Relaxed structures: I4/mcm Ta5Si3(110) on Cmc21 Rb2S3(110)

4 cells of Ta5Si3(110) on 3 of Rb2S3(110), with [1-1-1] along [001]; the film is strained by +3.1% and −0.5% in the plane and −0.5% along its normal. The learned potential PET-MAD placed the film on the substrate, for up to three pairs of terminations. DFT then relaxed up to 6 Å on each side of the interface, with the rest of the substrate held and the rest of the film rigid, and the same atoms of each slab alone.

The interface (36 Rb, 54 S, 48 Si and 80 Ta atoms), relaxed in r2SCAN+rVV10:
218
Lattice="0 7.6384 0 -19.1627 0 0 0 0 46.08" pbc="T T F"
Rb -18.417 0.175 6.821
Rb -12.03 0.175 6.821
Rb -5.642 0.175 6.821
S -15.215 0.984 6.787
S -8.827 0.984 6.787
S -2.44 0.984 6.787
S -16.32 2.272 7.982
S -9.932 2.272 7.982
S -3.544 2.272 7.982
Rb -15.512 5.792 8.608
Rb -9.125 5.792 8.608
Rb -2.737 5.792 8.608
S -18.693 5.084 8.846
S -12.306 5.084 8.846
S -5.918 5.084 8.846
S -16.92 1.218 9.683
S -10.532 1.218 9.683
S -4.144 1.218 9.683
Rb -13.709 2.099 9.821
Rb -7.321 2.099 9.821
Rb -0.934 2.099 9.821
S -12.883 6.232 10.495
S -6.495 6.232 10.495
S -0.108 6.232 10.495
S -14.236 5.061 11.58
S -7.848 5.061 11.58
S -1.461 5.061 11.58
Rb -17.432 3.839 11.852
Rb -11.044 3.839 11.852
Rb -4.657 3.839 11.852
Rb -16.229 0.02 12.718
Rb -9.841 0.02 12.718
Rb -3.453 0.02 12.718
S -13.011 1.253 12.976
S -6.624 1.253 12.976
S -0.236 1.253 12.976
S -14.355 2.417 14.067
S -7.967 2.417 14.067
S -1.579 2.417 14.067
Rb -13.503 5.951 14.68
Rb -7.115 5.951 14.68
Rb -0.728 5.951 14.68
S -16.67 5.072 14.94
S -10.283 5.072 14.94
S -3.895 5.072 14.94
S -14.962 1.253 15.687
S -8.575 1.253 15.687
S -2.187 1.253 15.687
Rb -18.13 2.132 15.947
Rb -11.742 2.132 15.947
Rb -5.355 2.132 15.947
S -17.278 6.236 16.56
S -10.891 6.236 16.56
S -4.503 6.236 16.56
S -18.622 5.072 17.651
S -12.234 5.072 17.651
S -5.846 5.072 17.651
Rb -15.404 3.839 17.909
Rb -9.017 3.839 17.909
Rb -2.629 3.839 17.909
Rb -1.453 0.032 18.576
Rb -14.419 7.497 18.608
Rb -7.958 0.006 18.671
S -4.502 1.223 19.087
S -17.452 1.374 19.087
S -11.352 1.135 19.33
S -5.947 2.463 19.942
S -18.898 2.493 20.086
S -12.728 2.312 20.314
Rb -11.788 5.426 20.743
S -15.044 5.01 20.8
S -8.638 5.374 20.819
Rb -5.471 5.87 20.885
Rb -18.011 6.043 21.111
S -0.591 1.149 21.44
S -6.778 1.361 21.49
S -14.801 6.883 21.687
Rb -16.041 2.073 22.027
Rb -9.829 0.397 22.257
S -12.488 2.264 22.361
Rb -3.775 1.361 22.501
S -2.345 5.906 22.471
Rb -7.998 3.747 23.354
Rb -0.872 3.394 23.588
Rb -13.695 4.964 23.738
S -3.281 6.193 24.371
S -7.521 0.223 24.533
S -16.999 4.122 24.48
S -5.18 3.115 25.548
S -10.023 5.066 25.631
Ta -6.998 1.62 26.439
Ta -3.317 4.679 26.433
Ta -2.309 7.281 26.389
Ta -12.908 0.912 26.535
Si -10.224 1.34 26.516
Ta -17.628 2.812 26.467
Ta -16.694 5.49 26.467
Ta -8.085 6.503 26.451
Si -14.531 3.047 26.556
Ta -11.854 3.568 26.564
Si -0.488 5.133 26.612
Si -5.112 6.934 26.63
Ta -4.172 1.694 27.37
Ta -1.256 2.686 27.434
Ta -8.972 3.589 27.423
Ta -6.117 4.572 27.393
Ta -10.992 6.529 27.41
Ta -18.716 7.503 27.418
Ta -15.686 0.767 27.454
Ta -13.926 5.558 27.477
Si -1.936 0.529 28.827
Ta -8.795 0.775 28.79
Ta -15.955 3.659 28.818
Si -13.243 0.052 28.891
Ta -11.185 1.743 28.934
Si -17.988 1.935 28.854
Si -6.743 2.473 28.864
Si -3.607 3.808 28.858
Si -11.572 4.42 28.917
Ta -18.366 4.581 28.873
Ta -1.599 5.532 28.922
Si -8.428 5.733 28.873
Si -16.338 6.304 28.869
Ta -3.988 6.478 28.928
Ta -6.395 7.443 28.861
Ta -13.57 2.688 28.952
Ta -15.622 0.807 30.288
Ta -4.321 1.681 30.289
Ta -1.26 2.696 30.27
Ta -9.119 3.599 30.287
Ta -6.045 4.612 30.285
Ta -13.915 5.516 30.29
Ta -10.838 6.542 30.301
Ta -18.713 7.432 30.273
Si -9.921 1.225 31.179
Si -14.845 3.19 31.195
Si -0.376 5.052 31.192
Si -5.212 6.981 31.19
Ta -7.086 1.665 31.336
Ta -17.662 2.729 31.346
Ta -3.28 4.632 31.344
Ta -16.691 5.499 31.348
Ta -8.069 6.549 31.335
Ta -2.308 7.407 31.349
Ta -12.852 0.808 31.373
Ta -11.884 3.582 31.366
Si -17.164 0.289 32.366
Si -0.398 1.246 32.351
Si -2.792 2.199 32.366
Si -5.188 3.156 32.351
Si -7.583 4.109 32.366
Si -9.979 5.066 32.351
Si -12.374 6.018 32.366
Si -14.77 6.975 32.351
Ta -4.713 0.716 33.366
Ta -15.244 1.776 33.368
Ta -9.504 2.625 33.366
Ta -0.872 3.686 33.368
Ta -14.295 4.535 33.366
Ta -5.662 5.596 33.368
Ta -19.085 6.444 33.366
Ta -10.453 7.505 33.368
Si -7.585 0.289 33.54
Si -12.375 2.199 33.54
Si -17.166 4.108 33.54
Si -2.794 6.018 33.54
Ta -1.947 0.749 34.415
Ta -18.013 1.74 34.414
Ta -6.738 2.658 34.415
Ta -3.641 3.649 34.414
Ta -11.528 4.568 34.415
Ta -8.432 5.559 34.414
Ta -16.319 6.477 34.415
Ta -13.222 7.469 34.414
Si -15.579 0.953 35.845
Si -4.369 1.532 35.843
Si -1.207 2.862 35.845
Si -9.159 3.442 35.843
Si -5.997 4.772 35.845
Si -13.95 5.351 35.843
Si -10.788 6.682 35.845
Si -18.741 7.261 35.843
Ta -8.774 0.782 35.857
Ta -11.183 1.707 35.855
Ta -13.564 2.692 35.857
Ta -15.974 3.617 35.855
Ta -18.355 4.601 35.857
Ta -1.602 5.526 35.855
Ta -3.983 6.511 35.857
Ta -6.392 7.436 35.855
Ta -1.959 0.733 37.241
Ta -18.01 1.758 37.24
Ta -6.75 2.643 37.241
Ta -3.638 3.668 37.24
Ta -11.54 4.552 37.241
Ta -8.429 5.577 37.24
Ta -16.331 6.462 37.241
Ta -13.219 7.487 37.24
Si -7.584 0.287 38.264
Ta -4.719 0.725 38.284
Ta -15.248 1.771 38.286
Si -12.375 2.196 38.264
Ta -9.51 2.635 38.284
Ta -0.876 3.681 38.286
Si -17.166 4.106 38.264
Ta -14.3 4.544 38.284
Ta -5.667 5.59 38.286
Si -2.794 6.016 38.264
Ta -19.091 6.454 38.284
Ta -10.457 7.5 38.286
Si -17.168 0.29 39.289
Si -0.402 1.246 39.303
Si -2.796 2.2 39.289
Si -5.192 3.155 39.303
Si -7.587 4.109 39.289
Si -9.983 5.065 39.303
Si -12.377 6.019 39.289
Si -14.774 6.974 39.303

The strained slab of I4/mcm Ta5Si3(110) alone (48 Si and 80 Ta atoms), relaxed in r2SCAN+rVV10:
128
Lattice="0 7.6384 0 -19.1627 0 0 0 0 25.92" pbc="T T F"
Si -9.985 1.246 6.548
Si -14.773 3.155 6.548
Si -0.401 5.064 6.547
Si -5.195 6.974 6.547
Ta -12.87 0.88 6.606
Ta -7.101 1.604 6.607
Ta -17.654 2.801 6.607
Ta -11.889 3.517 6.606
Ta -3.287 4.696 6.605
Ta -16.676 5.441 6.604
Ta -8.08 6.603 6.604
Ta -2.311 7.336 6.606
Ta -15.628 0.755 7.529
Ta -4.345 1.733 7.531
Ta -1.246 2.667 7.531
Ta -9.133 3.644 7.53
Ta -6.041 4.577 7.532
Ta -13.921 5.552 7.532
Ta -10.834 6.486 7.531
Ta -18.721 7.46 7.533
Si -13.204 0.017 8.959
Si -1.976 0.564 8.958
Ta -8.795 0.748 8.953
Ta -11.173 1.742 8.954
Si -17.992 1.926 8.957
Si -6.765 2.474 8.958
Ta -13.585 2.657 8.954
Ta -15.963 3.653 8.954
Si -3.621 3.836 8.958
Si -11.556 4.383 8.958
Ta -18.375 4.568 8.954
Ta -1.591 5.561 8.953
Si -8.412 5.746 8.958
Si -16.345 6.292 8.959
Ta -4.004 6.476 8.953
Ta -6.382 7.471 8.954
Ta -15.63 0.794 10.365
Ta -4.338 1.696 10.365
Ta -1.257 2.703 10.365
Ta -9.129 3.606 10.365
Ta -6.048 4.613 10.365
Ta -13.919 5.516 10.366
Ta -10.839 6.522 10.365
Ta -18.71 7.426 10.366
Si -9.983 1.245 11.264
Si -14.774 3.155 11.264
Si -0.402 5.064 11.264
Si -5.193 6.974 11.264
Ta -12.863 0.817 11.436
Ta -7.105 1.673 11.436
Ta -17.653 2.727 11.436
Ta -11.895 3.583 11.437
Ta -3.281 4.636 11.436
Ta -16.686 5.493 11.437
Ta -8.072 6.545 11.436
Ta -2.314 7.402 11.437
Si -17.169 0.29 12.444
Si -0.403 1.247 12.429
Si -2.797 2.199 12.444
Si -5.193 3.156 12.429
Si -7.588 4.109 12.444
Si -9.984 5.066 12.429
Si -12.379 6.019 12.444
Si -14.775 6.976 12.429
Ta -4.719 0.716 13.444
Ta -15.249 1.777 13.446
Ta -9.509 2.626 13.444
Ta -0.877 3.686 13.446
Ta -14.3 4.535 13.444
Ta -5.668 5.596 13.446
Ta -19.091 6.445 13.444
Ta -10.458 7.505 13.446
Si -7.59 0.289 13.618
Si -12.38 2.199 13.618
Si -17.171 4.109 13.618
Si -2.799 6.018 13.618
Ta -1.952 0.749 14.493
Ta -18.018 1.74 14.492
Ta -6.743 2.659 14.493
Ta -3.646 3.65 14.492
Ta -11.533 4.568 14.493
Ta -8.437 5.559 14.492
Ta -16.324 6.478 14.493
Ta -13.228 7.469 14.492
Ta -8.779 0.782 15.935
Si -15.584 0.953 15.923
Si -4.374 1.533 15.922
Ta -11.188 1.707 15.933
Ta -13.569 2.692 15.935
Si -1.212 2.863 15.923
Si -9.165 3.442 15.922
Ta -15.979 3.617 15.933
Ta -18.36 4.602 15.935
Si -6.003 4.772 15.923
Si -13.955 5.352 15.922
Ta -1.607 5.527 15.933
Ta -3.988 6.511 15.935
Si -10.793 6.682 15.923
Si -18.746 7.261 15.922
Ta -6.397 7.436 15.933
Ta -1.964 0.733 17.32
Ta -18.015 1.758 17.319
Ta -6.755 2.643 17.32
Ta -3.643 3.668 17.319
Ta -11.546 4.553 17.32
Ta -8.434 5.578 17.319
Ta -16.336 6.462 17.32
Ta -13.224 7.487 17.319
Si -7.589 0.287 18.342
Si -12.38 2.197 18.342
Si -17.171 4.106 18.342
Si -2.799 6.016 18.342
Ta -4.724 0.725 18.363
Ta -15.253 1.771 18.364
Ta -9.515 2.635 18.363
Ta -0.881 3.681 18.364
Ta -14.305 4.545 18.363
Ta -5.672 5.591 18.364
Ta -19.096 6.454 18.363
Ta -10.462 7.5 18.364
Si -17.173 0.291 19.367
Si -0.407 1.246 19.381
Si -2.801 2.2 19.367
Si -5.198 3.156 19.381
Si -7.592 4.11 19.367
Si -9.988 5.065 19.381
Si -12.382 6.019 19.367
Si -14.779 6.975 19.381

The interface (36 Rb, 54 S, 48 Si and 80 Ta atoms), relaxed in r2SCAN+rVV10:
218
Lattice="0 7.6384 0 -19.1627 0 0 0 0 46.08" pbc="T T F"
S -15.215 0.984 7.119
S -8.827 0.984 7.119
S -2.44 0.984 7.119
Rb -18.417 0.175 7.153
Rb -12.03 0.175 7.153
Rb -5.642 0.175 7.153
S -16.32 2.272 8.314
S -9.932 2.272 8.314
S -3.544 2.272 8.314
Rb -15.512 5.792 8.941
Rb -9.125 5.792 8.941
Rb -2.737 5.792 8.941
S -18.693 5.084 9.179
S -12.306 5.084 9.179
S -5.918 5.084 9.179
S -16.92 1.218 10.016
S -10.532 1.218 10.016
S -4.144 1.218 10.016
Rb -13.709 2.099 10.154
Rb -7.321 2.099 10.154
Rb -0.934 2.099 10.154
S -12.883 6.232 10.828
S -6.495 6.232 10.828
S -0.108 6.232 10.828
S -14.236 5.061 11.913
S -7.848 5.061 11.913
S -1.461 5.061 11.913
Rb -17.432 3.839 12.184
Rb -11.044 3.839 12.184
Rb -4.657 3.839 12.184
Rb -16.229 0.02 13.051
Rb -9.841 0.02 13.051
Rb -3.453 0.02 13.051
S -13.011 1.253 13.309
S -6.624 1.253 13.309
S -0.236 1.253 13.309
S -14.355 2.417 14.399
S -7.967 2.417 14.399
S -1.579 2.417 14.399
Rb -13.503 5.951 15.012
Rb -7.115 5.951 15.012
Rb -0.728 5.951 15.012
S -16.67 5.072 15.273
S -10.283 5.072 15.273
S -3.895 5.072 15.273
S -14.962 1.253 16.02
S -8.575 1.253 16.02
S -2.187 1.253 16.02
Rb -18.13 2.132 16.28
Rb -11.742 2.132 16.28
Rb -5.355 2.132 16.28
S -17.278 6.236 16.893
S -10.891 6.236 16.893
S -4.503 6.236 16.893
S -18.622 5.072 17.983
S -12.234 5.072 17.983
S -5.846 5.072 17.983
Rb -15.404 3.839 18.242
Rb -9.017 3.839 18.242
Rb -2.629 3.839 18.242
Rb -7.954 7.625 18.976
Rb -1.613 7.509 19.111
Rb -14.422 7.592 19.058
S -4.603 1.237 19.331
S -11.325 1.188 19.36
S -17.417 1.307 19.455
S -6.03 2.386 20.289
S -18.931 2.386 20.43
S -12.631 2.369 20.486
S -8.602 5.13 20.953
Rb -5.246 5.915 21.105
Rb -18.252 5.961 21.063
Rb -11.722 5.829 21.232
S -2.254 4.922 21.305
S -15.076 5.149 21.393
S -6.749 1.171 21.82
S -0.399 1.153 21.997
S -13.293 1.211 22.1
Rb -9.997 1.651 22.192
Rb -3.53 1.915 22.422
Rb -16.45 2.072 22.5
S -8.742 6.429 22.545
S -15.439 6.526 22.886
Rb -7.394 3.856 23.44
Rb -0.552 3.882 23.697
Rb -13.68 4.133 24.125
S -16.963 5.585 24.232
S -10.515 3.802 24.337
S -3.09 6.364 25.336
S -4.949 3.151 25.418
Ta -10.373 3.173 26.499
Ta -16.986 6.326 26.512
Ta -12.235 0.635 26.627
Ta -0.934 6.902 26.589
Ta -15.165 1.185 26.656
Ta -7.237 2.551 26.656
Ta -2.694 4.307 26.654
Ta -5.589 5.177 26.676
Si -1.634 1.872 27.206
Si -16.138 3.687 27.232
Si -11.247 5.785 27.246
Si -6.588 7.604 27.218
Ta -9.376 0.423 27.626
Ta -18.001 1.404 27.614
Ta -18.982 4.239 27.6
Ta -8.403 5.245 27.613
Ta -14.13 6.172 27.629
Ta -4.554 2.304 27.739
Ta -13.274 3.275 27.661
Ta -3.654 7.165 27.687
Si -11.291 1.888 28.626
Si -8.889 2.838 28.611
Si -1.738 5.662 28.648
Si -18.501 6.636 28.597
Si -16.103 7.565 28.638
Si -13.689 0.901 28.694
Si -6.488 3.814 28.688
Si -4.115 4.743 28.706
Ta -10.845 4.325 29.538
Ta -16.556 5.131 29.531
Ta -1.242 0.491 29.556
Ta -6.985 1.336 29.57
Ta -15.613 2.389 29.565
Ta -2.176 3.226 29.551
Ta -6.049 6.253 29.563
Ta -11.778 7.068 29.572
Si -4.115 0.894 29.821
Si -18.479 2.821 29.759
Si -13.697 4.735 29.78
Si -8.912 6.646 29.767
Ta -17.651 0.444 30.655
Ta -9.743 1.383 30.656
Ta -12.833 2.367 30.681
Ta -4.952 3.265 30.685
Ta -8.088 4.271 30.67
Ta -0.15 5.199 30.653
Ta -3.257 6.189 30.677
Ta -14.566 7.092 30.685
Si -12.119 0.247 32.09
Ta -5.31 0.42 32.09
Ta -2.92 1.405 32.09
Si -15.277 1.574 32.09
Si -7.329 2.156 32.09
Ta -0.519 2.329 32.09
Ta -17.292 3.315 32.09
Si -10.486 3.484 32.09
Si -2.538 4.066 32.09
Ta -14.891 4.239 32.09
Ta -12.501 5.224 32.09
Si -5.695 5.393 32.09
Si -16.91 5.976 32.09
Ta -10.1 6.149 32.09
Ta -7.711 7.134 32.09
Si -0.905 7.303 32.09
Ta -17.638 0.456 33.523
Ta -9.756 1.368 33.524
Ta -12.847 2.366 33.523
Ta -4.965 3.278 33.524
Ta -8.056 4.276 33.523
Ta -0.175 5.188 33.524
Ta -3.266 6.185 33.523
Ta -14.547 7.097 33.524
Si -4.115 0.911 34.402
Si -18.487 2.821 34.402
Si -13.696 4.731 34.402
Si -8.906 6.64 34.402
Ta -1.243 0.475 34.568
Ta -6.988 1.348 34.567
Ta -15.615 2.385 34.568
Ta -2.198 3.257 34.567
Ta -10.824 4.294 34.568
Ta -16.57 5.167 34.567
Ta -6.034 6.204 34.568
Ta -11.779 7.077 34.567
Si -13.7 0.911 35.617
Si -11.304 1.865 35.63
Si -8.909 2.821 35.617
Si -6.513 3.774 35.63
Si -4.118 4.73 35.617
Si -1.722 5.684 35.63
Si -18.49 6.64 35.617
Si -16.094 7.594 35.63
Ta -9.362 0.373 36.52
Ta -18.035 1.451 36.52
Ta -4.572 2.283 36.52
Ta -13.245 3.361 36.52
Ta -18.944 4.192 36.52
Ta -8.454 5.27 36.52
Ta -14.153 6.102 36.52
Ta -3.663 7.18 36.52
Si -1.729 1.865 36.714
Si -16.101 3.775 36.714
Si -11.31 5.685 36.714
Si -6.519 7.594 36.714
Ta -12.141 0.401 37.742
Ta -15.254 1.427 37.736
Ta -7.35 2.31 37.742
Ta -10.463 3.336 37.736
Ta -2.559 4.22 37.742
Ta -5.672 5.246 37.736
Ta -16.931 6.13 37.742
Ta -0.881 7.156 37.736
Ta -5.314 0.454 38.91
Ta -2.912 1.378 38.923
Ta -0.523 2.363 38.91
Ta -17.284 3.288 38.923
Ta -14.895 4.273 38.91
Ta -12.494 5.197 38.923
Ta -10.105 6.182 38.91
Ta -7.703 7.107 38.923
Si -17.699 0.669 39.045
Si -9.698 1.159 39.049
Si -12.908 2.579 39.045
Si -4.908 3.068 39.049
Si -8.117 4.489 39.045
Si -0.117 4.978 39.049
Si -3.327 6.398 39.045
Si -14.489 6.887 39.049

The strained slab of I4/mcm Ta5Si3(110) alone (48 Si and 80 Ta atoms), relaxed in r2SCAN+rVV10:
128
Lattice="0 7.6384 0 -19.1627 0 0 0 0 25.6" pbc="T T F"
Ta -12.268 0.627 6.603
Ta -15.243 1.183 6.603
Ta -7.477 2.537 6.603
Ta -10.452 3.093 6.603
Ta -2.687 4.446 6.603
Ta -5.662 5.002 6.603
Ta -17.059 6.356 6.603
Ta -0.871 6.912 6.603
Si -1.778 1.86 7.155
Si -16.15 3.77 7.155
Si -11.36 5.679 7.155
Si -6.569 7.589 7.155
Ta -9.431 0.447 7.569
Ta -18.079 1.364 7.569
Ta -4.64 2.357 7.569
Ta -13.289 3.273 7.569
Ta -19.012 4.266 7.569
Ta -8.498 5.183 7.569
Ta -14.222 6.176 7.569
Ta -3.708 7.092 7.569
Si -13.755 0.905 8.633
Si -11.36 1.86 8.629
Si -8.965 2.815 8.633
Si -6.569 3.77 8.629
Si -4.174 4.724 8.633
Si -1.779 5.679 8.629
Si -18.546 6.634 8.633
Si -16.151 7.589 8.629
Ta -1.314 0.492 9.488
Ta -7.034 1.319 9.488
Ta -15.686 2.401 9.488
Ta -2.244 3.228 9.488
Ta -10.895 4.311 9.488
Ta -16.616 5.138 9.488
Ta -6.104 6.221 9.488
Ta -11.825 7.048 9.488
Si -4.174 0.905 9.708
Si -18.546 2.815 9.708
Si -13.755 4.724 9.708
Si -8.964 6.634 9.708
Ta -17.708 0.453 10.627
Ta -9.803 1.357 10.627
Ta -12.918 2.363 10.627
Ta -5.012 3.267 10.627
Ta -8.127 4.272 10.627
Ta -0.221 5.176 10.627
Ta -3.336 6.182 10.627
Ta -14.593 7.086 10.627
Si -12.178 0.24 12.033
Ta -5.369 0.413 12.033
Ta -2.979 1.399 12.033
Si -15.336 1.568 12.032
Si -7.388 2.15 12.033
Ta -0.578 2.323 12.033
Ta -17.351 3.308 12.033
Si -10.545 3.477 12.032
Si -2.597 4.06 12.033
Ta -14.95 4.233 12.033
Ta -12.56 5.218 12.033
Si -5.754 5.387 12.032
Si -16.969 5.969 12.033
Ta -10.159 6.142 12.033
Ta -7.769 7.128 12.033
Si -0.964 7.296 12.032
Ta -17.697 0.45 13.465
Ta -9.815 1.362 13.467
Ta -12.906 2.36 13.465
Ta -5.024 3.272 13.467
Ta -8.115 4.269 13.465
Ta -0.234 5.181 13.467
Ta -3.325 6.179 13.465
Ta -14.606 7.091 13.467
Si -4.174 0.905 14.345
Si -18.546 2.815 14.345
Si -13.755 4.724 14.345
Si -8.965 6.634 14.345
Ta -1.302 0.469 14.511
Ta -7.047 1.341 14.51
Ta -15.674 2.378 14.511
Ta -2.257 3.251 14.51
Ta -10.883 4.288 14.511
Ta -16.629 5.161 14.51
Ta -6.093 6.197 14.511
Ta -11.838 7.07 14.51
Si -13.758 0.904 15.559
Si -11.363 1.858 15.573
Si -8.968 2.814 15.559
Si -6.572 3.768 15.573
Si -4.177 4.724 15.559
Si -1.781 5.678 15.573
Si -18.549 6.633 15.559
Si -16.153 7.587 15.573
Ta -9.421 0.367 16.463
Ta -18.094 1.444 16.462
Ta -4.63 2.276 16.463
Ta -13.303 3.354 16.462
Ta -19.003 4.186 16.463
Ta -8.513 5.264 16.462
Ta -14.212 6.096 16.463
Ta -3.722 7.173 16.462
Si -1.788 1.859 16.656
Si -16.16 3.769 16.656
Si -11.369 5.678 16.656
Si -6.578 7.588 16.656
Ta -12.2 0.394 17.685
Ta -15.312 1.42 17.679
Ta -7.409 2.304 17.685
Ta -10.522 3.33 17.679
Ta -2.618 4.214 17.685
Ta -5.731 5.24 17.679
Ta -16.99 6.123 17.685
Ta -0.94 7.149 17.679
Ta -5.373 0.447 18.852
Ta -2.971 1.372 18.865
Ta -0.582 2.357 18.852
Ta -17.343 3.281 18.865
Ta -14.954 4.266 18.852
Ta -12.553 5.191 18.865
Ta -10.164 6.176 18.852
Ta -7.762 7.101 18.865
Si -17.758 0.663 18.988
Si -9.757 1.152 18.992
Si -12.967 2.573 18.988
Si -4.967 3.062 18.992
Si -8.176 4.482 18.988
Si -0.176 4.971 18.992
Si -3.385 6.392 18.988
Si -14.548 6.881 18.992

The interface (36 Rb, 54 S, 48 Si and 80 Ta atoms), relaxed in r2SCAN+rVV10:
218
Lattice="0 7.6384 0 -19.1627 0 0 0 0 44.8" pbc="T T F"
S -15.215 0.984 6.539
S -8.827 0.984 6.539
S -2.44 0.984 6.539
Rb -18.417 0.175 6.573
Rb -12.03 0.175 6.573
Rb -5.642 0.175 6.573
S -16.32 2.272 7.734
S -9.932 2.272 7.734
S -3.544 2.272 7.734
Rb -15.512 5.792 8.361
Rb -9.125 5.792 8.361
Rb -2.737 5.792 8.361
S -18.693 5.084 8.599
S -12.306 5.084 8.599
S -5.918 5.084 8.599
S -16.92 1.218 9.436
S -10.532 1.218 9.436
S -4.144 1.218 9.436
Rb -13.709 2.099 9.574
Rb -7.321 2.099 9.574
Rb -0.934 2.099 9.574
S -12.883 6.232 10.248
S -6.495 6.232 10.248
S -0.108 6.232 10.248
S -14.236 5.061 11.333
S -7.848 5.061 11.333
S -1.461 5.061 11.333
Rb -17.432 3.839 11.604
Rb -11.044 3.839 11.604
Rb -4.657 3.839 11.604
Rb -16.229 0.02 12.471
Rb -9.841 0.02 12.471
Rb -3.453 0.02 12.471
S -13.011 1.253 12.729
S -6.624 1.253 12.729
S -0.236 1.253 12.729
S -14.355 2.417 13.819
S -7.967 2.417 13.819
S -1.579 2.417 13.819
Rb -13.503 5.951 14.432
Rb -7.115 5.951 14.432
Rb -0.728 5.951 14.432
S -16.67 5.072 14.693
S -10.283 5.072 14.693
S -3.895 5.072 14.693
S -14.962 1.253 15.439
S -8.575 1.253 15.439
S -2.187 1.253 15.439
Rb -18.13 2.132 15.7
Rb -11.742 2.132 15.7
Rb -5.355 2.132 15.7
S -17.278 6.236 16.313
S -10.891 6.236 16.313
S -4.503 6.236 16.313
S -18.622 5.072 17.403
S -12.234 5.072 17.403
S -5.846 5.072 17.403
Rb -15.404 3.839 17.662
Rb -9.017 3.839 17.662
Rb -2.629 3.839 17.662
Rb -14.201 0.049 18.369
Rb -7.976 7.603 18.368
Rb -1.387 0.055 18.492
S -4.595 1.171 18.728
S -17.376 1.358 18.751
S -10.989 1.242 19.045
S -18.745 2.583 19.741
S -6.037 2.206 19.834
S -12.371 2.546 19.907
S -14.965 5.166 20.357
Rb -5.417 5.639 20.602
Rb -11.696 5.832 20.717
Rb -17.949 6.157 20.7
S -6.791 0.831 21.209
S -0.26 1.399 21.316
S -2.22 5.81 21.386
S -14.762 6.986 21.37
Rb -3.419 1.123 21.792
S -12.784 1.976 21.83
Rb -16.194 2.142 21.819
S -8.549 4.691 21.762
Rb -9.683 1.426 22.696
Rb -5.975 3.142 23.13
Rb -0.613 3.844 23.296
Rb -14.244 4.759 23.322
S -7.613 5.832 23.287
S -3.275 5.863 23.334
S -11.327 4.513 24.064
S -17.086 4.906 24.482
S -3.277 2.728 24.619
Si -2.683 6.837 25.348
Si -0.323 0.133 25.387
Si -17.088 1.056 25.392
Si -14.618 2.008 25.382
Si -7.569 4.976 25.366
Si -5.15 5.963 25.406
Si -12.276 2.94 25.474
Si -9.779 3.91 25.502
Ta -16.592 3.436 26.34
Ta -2.227 1.566 26.425
Ta -3.225 4.398 26.391
Ta -17.565 6.317 26.36
Si -9.872 0.149 26.492
Ta -12.741 0.541 26.463
Si -5.301 1.946 26.543
Ta -7.936 2.476 26.485
Ta -11.763 5.46 26.453
Ta -7.01 7.401 26.484
Si -0.408 3.893 26.649
Si -14.431 5.979 26.57
Ta -15.487 0.583 27.446
Ta -18.656 1.581 27.447
Ta -13.834 3.526 27.438
Ta -5.937 4.411 27.407
Ta -1.154 6.275 27.419
Ta -10.708 2.519 27.453
Ta -9.053 5.443 27.476
Ta -4.259 7.331 27.461
Ta -3.937 2.531 28.836
Ta -15.853 5.368 28.818
Ta -8.7 0.636 28.897
Si -1.914 0.759 28.875
Si -13.078 1.41 28.881
Ta -6.316 1.54 28.948
Si -16.258 2.702 28.852
Si -8.317 3.303 28.896
Ta -1.528 3.431 28.934
Ta -18.271 4.449 28.868
Si -11.453 4.625 28.89
Si -3.513 5.203 28.867
Si -6.683 6.516 28.884
Si -17.878 7.115 28.86
Ta -11.065 7.291 28.905
Ta -13.459 6.385 28.951
Ta -15.524 0.596 30.309
Ta -18.623 1.587 30.317
Ta -10.74 2.506 30.328
Ta -13.828 3.508 30.322
Ta -5.954 4.41 30.316
Ta -9.03 5.416 30.33
Ta -1.152 6.311 30.317
Ta -4.254 7.316 30.319
Si -9.886 0.138 31.193
Si -5.095 2.047 31.193
Si -0.304 3.957 31.193
Si -14.676 5.866 31.193
Ta -12.756 0.561 31.366
Ta -2.226 1.622 31.366
Ta -7.966 2.471 31.366
Ta -16.598 3.531 31.366
Ta -3.175 4.38 31.366
Ta -11.807 5.441 31.366
Ta -17.547 6.29 31.366
Ta -7.016 7.351 31.366
Si -0.304 0.139 32.368
Si -17.072 1.092 32.383
Si -14.676 2.049 32.368
Si -12.281 3.001 32.383
Si -9.886 3.958 32.368
Si -7.491 4.911 32.383
Si -5.095 5.868 32.368
Si -2.7 6.82 32.383
Ta -4.621 0.669 33.385
Ta -10.36 1.518 33.383
Ta -18.993 2.579 33.385
Ta -5.57 3.427 33.383
Ta -14.202 4.488 33.385
Ta -0.779 5.337 33.383
Ta -9.411 6.398 33.385
Ta -15.151 7.247 33.383
Si -7.495 1.09 33.561
Si -2.705 3 33.561
Si -17.077 4.91 33.561
Si -12.286 6.819 33.561
Ta -1.844 0.636 34.453
Ta -13.136 1.548 34.451
Ta -16.216 2.545 34.453
Ta -8.345 3.458 34.451
Ta -11.425 4.455 34.453
Ta -3.555 5.367 34.451
Ta -6.634 6.364 34.453
Ta -17.927 7.277 34.451
Si -15.512 0.409 35.847
Si -18.648 1.769 35.847
Si -10.721 2.319 35.847
Si -13.857 3.679 35.847
Si -5.931 4.228 35.847
Si -9.067 5.588 35.847
Si -1.14 6.138 35.847
Si -4.276 7.498 35.847
Ta -8.686 0.602 35.883
Ta -6.299 1.581 35.882
Ta -3.895 2.511 35.883
Ta -1.508 3.49 35.882
Ta -18.267 4.421 35.883
Ta -15.88 5.4 35.882
Ta -13.477 6.331 35.883
Ta -11.09 7.309 35.882
Ta -1.81 0.63 37.282
Ta -13.162 1.552 37.278
Ta -16.182 2.54 37.282
Ta -8.371 3.462 37.278
Ta -11.392 4.45 37.282
Ta -3.58 5.371 37.278
Ta -6.601 6.359 37.282
Ta -17.953 7.281 37.278
Ta -4.596 0.745 38.195
Ta -10.392 1.449 38.196
Ta -18.968 2.654 38.195
Ta -5.601 3.359 38.196
Ta -14.177 4.564 38.195
Ta -0.811 5.269 38.196
Ta -9.386 6.473 38.195
Ta -15.183 7.178 38.196
Si -7.486 1.091 38.278
Si -2.695 3.001 38.278
Si -17.067 4.91 38.278
Si -12.277 6.82 38.278
